Relaxed crystal structures

Hf4Ge2N3 (P-3m1), relaxed in r2SCAN:
{"group": "P-3m1", "cell": {"a": 3.195, "c": 14.213}, "sites": [["N", "1a", 0, 0, 0], ["Hf", "2d", "1/3", "2/3", 0.0955], ["N", "2d", "2/3", "1/3", 0.182], ["Hf", "2c", 0, 0, 0.2748], ["Ge", "2d", "1/3", "2/3", 0.4285]]}

Hf4Sb2N3 (P-3m1), relaxed in r2SCAN:
{"group": "P-3m1", "cell": {"a": 3.231, "c": 16.643}, "sites": [["N", "1a", 0, 0, 0], ["Hf", "2d", "1/3", "2/3", 0.0807], ["N", "2d", "2/3", "1/3", 0.1545], ["Hf", "2c", 0, 0, 0.2319], ["Sb", "2d", "1/3", "2/3", 0.3764]]}

Hf4Ge2N3 (P-3m1), relaxed in r2SCAN:
{"group": "P-3m1", "cell": {"a": 3.144, "c": 14.944}, "sites": [["N", "1a", 0, 0, 0], ["Hf", "2d", "1/3", "2/3", 0.086], ["N", "2d", "2/3", "1/3", 0.1822], ["Hf", "2d", "1/3", "2/3", 0.2792], ["Ge", "2c", 0, 0, 0.4185]]}

Hf5As2N4 (R-3m), relaxed in r2SCAN:
{"group": "R-3m", "cell": {"a": 3.191, "c": 56.039}, "sites": [["Hf", "3a", 0, 0, 0], ["N", "6c", 0, 0, 0.6892], ["Hf", "6c", 0, 0, 0.381], ["N", "6c", 0, 0, 0.739], ["Hf", "6c", 0, 0, 0.0941], ["As", "6c", 0, 0, 0.4647]]}

Hf5Ge2N4 (R-3m), relaxed in r2SCAN:
{"group": "R-3m", "cell": {"a": 3.174, "c": 51.596}, "sites": [["Hf", "3a", 0, 0, 0], ["N", "6c", 0, 0, 0.6912], ["Hf", "6c", 0, 0, 0.3854], ["N", "6c", 0, 0, 0.7453], ["Hf", "6c", 0, 0, 0.1032], ["Ge", "6c", 0, 0, 0.4766]]}

Hf11Ge2N10 (P-3m1), relaxed in r2SCAN:
{"group": "P-3m1", "cell": {"a": 3.166, "c": 33.828}, "sites": [["Hf", "1a", 0, 0, 0], ["N", "2d", "1/3", "2/3", 0.0372], ["Hf", "2d", "2/3", "1/3", 0.0789], ["N", "2d", "1/3", "2/3", 0.1207], ["Hf", "2c", 0, 0, 0.1582], ["N", "2d", "2/3", "1/3", 0.1951], ["Hf", "2d", "1/3", "2/3", 0.2368], ["N", "2d", "2/3", "1/3", 0.2785], ["Hf", "2c", 0, 0, 0.3166], ["N", "2d", "1/3", "2/3", 0.3535], ["Hf", "2d", "2/3", "1/3", 0.3945], ["Ge", "2d", "1/3", "2/3", 0.4618]]}

Hf11Ge2N10 (R-3m), relaxed in r2SCAN:
{"group": "R-3m", "cell": {"a": 3.17, "c": 99.54}, "sites": [["Hf", "3a", 0, 0, 0], ["N", "6c", 0, 0, 0.6793], ["Hf", "6c", 0, 0, 0.3601], ["N", "6c", 0, 0, 0.7077], ["Hf", "6c", 0, 0, 0.0538], ["N", "6c", 0, 0, 0.3996], ["Hf", "6c", 0, 0, 0.747], ["N", "6c", 0, 0, 0.4279], ["Hf", "6c", 0, 0, 0.1075], ["N", "6c", 0, 0, 0.7867], ["Hf", "6c", 0, 0, 0.4673], ["Ge", "6c", 0, 0, 0.8229]]}

Hf13Ge2N12 (R-3m), relaxed in r2SCAN:
{"group": "R-3m", "cell": {"a": 3.172, "c": 115.72}, "sites": [["Hf", "3a", 0, 0, 0], ["N", "6c", 0, 0, 0.6776], ["Hf", "6c", 0, 0, 0.3564], ["N", "6c", 0, 0, 0.702], ["Hf", "6c", 0, 0, 0.0462], ["N", "6c", 0, 0, 0.3904], ["Hf", "6c", 0, 0, 0.7359], ["N", "6c", 0, 0, 0.4147], ["Hf", "6c", 0, 0, 0.0924], ["N", "6c", 0, 0, 0.7699], ["Hf", "6c", 0, 0, 0.4489], ["N", "6c", 0, 0, 0.794], ["Hf", "6c", 0, 0, 0.1384], ["Ge", "6c", 0, 0, 0.4896]]}

Hf3Ge2Nb2N4 (P-6m2), relaxed in r2SCAN:
{"group": "P-6m2", "cell": {"a": 3.168, "c": 16.767}, "sites": [["Hf", "1a", 0, 0, 0], ["N", "2h", "1/3", "2/3", 0.0845], ["Hf", "2i", "2/3", "1/3", 0.1599], ["N", "2g", 0, 0, 0.2334], ["Nb", "2h", "1/3", "2/3", 0.3122], ["Ge", "2g", 0, 0, 0.429]]}

Hf5Ge2N4 (P-6m2), relaxed in r2SCAN:
{"group": "P-6m2", "cell": {"a": 3.17, "c": 17.264}, "sites": [["Hf", "1a", 0, 0, 0], ["N", "2h", "1/3", "2/3", 0.0819], ["Hf", "2i", "2/3", "1/3", 0.1552], ["N", "2g", 0, 0, 0.229], ["Hf", "2h", "1/3", "2/3", 0.3081], ["Ge", "2i", "2/3", "1/3", 0.4294]]}

Hf7Ti2Ge2N8 (P-6m2), relaxed in r2SCAN:
{"group": "P-6m2", "cell": {"a": 3.149, "c": 27.358}, "sites": [["Hf", "1a", 0, 0, 0], ["N", "2h", "1/3", "2/3", 0.0517], ["Hf", "2i", "2/3", "1/3", 0.0981], ["N", "2g", 0, 0, 0.1441], ["Hf", "2h", "1/3", "2/3", 0.1958], ["N", "2g", 0, 0, 0.2473], ["Hf", "2i", "2/3", "1/3", 0.2946], ["N", "2h", "1/3", "2/3", 0.3416], ["Ti", "2g", 0, 0, 0.3843], ["Ge", "2i", "2/3", "1/3", 0.4558]]}

Hf5Ti2Sn2N6 (P-3m1), relaxed in r2SCAN:
{"group": "P-3m1", "cell": {"a": 3.167, "c": 23.019}, "sites": [["Hf", "1a", 0, 0, 0], ["N", "2d", "1/3", "2/3", 0.0547], ["Hf", "2d", "2/3", "1/3", 0.1159], ["N", "2d", "1/3", "2/3", 0.1768], ["Hf", "2c", 0, 0, 0.2329], ["N", "2d", "2/3", "1/3", 0.2881], ["Ti", "2d", "1/3", "2/3", 0.3385], ["Sn", "2c", 0, 0, 0.4361]]}
